Relaxed surfaces of FePt (P4/mmm)

Miller indices refer to the conventional cell with roughly a = 2.7 Å, c = 3.7 Å. A slab's termination, or an adsorbate's site, needn't be the most stable one. Unless it was free, the lattice is the bulk crystal's, which may come from another functional.

A (101) slab (4 Fe and 4 Pt atoms, net moment 13.9 μB), relaxed in RPBE:
8
Lattice="2.7537 0 0 0 4.6867 0 0 0 20.9048" pbc="T T F"
Fe 0 0.1 7.111
Pt 1.377 2.491 7.161
Pt 1.377 0.675 9.308
Fe 0 3.017 9.38
Fe 0 1.502 11.525
Pt 1.377 3.845 11.597
Pt 1.377 2.028 13.744
Fe 0 4.42 13.794

A (101) slab with O added as an adsorbate (16 Fe, 1 O and 16 Pt atoms, net moment 56.4 μB), relaxed in RPBE with the first 16 atoms held:
33
Lattice="5.5075 4.6867 0 -5.5075 4.6867 0 0 0 20.9048" pbc="T T F"
Fe 0 0.1 5.861
Pt -1.377 2.491 5.911
Pt 1.377 2.491 5.911
Fe -2.754 4.786 5.861
Fe 0 4.786 5.861
Fe 2.754 4.786 5.861
Pt -1.377 7.178 5.911
Pt 1.377 7.178 5.911
Fe -2.754 3.017 8.13
Fe 0 3.017 8.13
Fe 2.754 3.017 8.13
Pt -4.131 5.361 8.058
Pt -1.377 5.361 8.058
Pt 1.377 5.361 8.058
Pt 4.131 5.361 8.058
Fe 0 7.704 8.13
Fe 0.008 6.198 10.241
Fe 2.746 6.198 10.241
Fe 0.007 1.509 10.259
Fe -2.761 6.196 10.259
Pt 1.377 3.825 10.353
Pt -4.131 3.86 10.382
Pt -1.38 3.862 10.37
Pt 4.133 3.862 10.37
Pt -1.396 1.978 12.45
Pt -1.358 6.665 12.45
Pt 1.377 2.121 12.513
Pt 1.377 6.61 12.456
Fe -2.716 4.321 12.642
Fe 0.004 4.374 12.564
Fe 2.75 4.374 12.564
Fe -0.038 9.007 12.642
O -4.131 5.038 13.704

A (101) slab (16 Fe and 16 Pt atoms, net moment 56 μB), relaxed in RPBE with the first 16 atoms held:
32
Lattice="5.5075 4.6867 0 -5.5075 4.6867 0 0 0 20.9048" pbc="T T F"
Fe 0 0.1 5.861
Pt -1.377 2.491 5.911
Pt 1.377 2.491 5.911
Fe -2.754 4.786 5.861
Fe 0 4.786 5.861
Fe 2.754 4.786 5.861
Pt -1.377 7.178 5.911
Pt 1.377 7.178 5.911
Fe -2.754 3.017 8.13
Fe 0 3.017 8.13
Fe 2.754 3.017 8.13
Pt -4.131 5.361 8.058
Pt -1.377 5.361 8.058
Pt 1.377 5.361 8.058
Pt 4.131 5.361 8.058
Fe 0 7.704 8.13
Fe 0 1.504 10.28
Pt -4.131 3.848 10.35
Pt -1.377 3.847 10.349
Pt 1.377 3.847 10.349
Pt 4.131 3.847 10.349
Fe -2.754 6.19 10.28
Fe 0 6.19 10.28
Fe 2.753 6.19 10.28
Pt -1.377 2.035 12.497
Pt 1.377 2.036 12.498
Fe -2.754 4.425 12.545
Fe 0 4.425 12.544
Fe 2.754 4.425 12.544
Pt -1.377 6.722 12.497
Pt 1.377 6.722 12.498
Fe 0 9.111 12.545
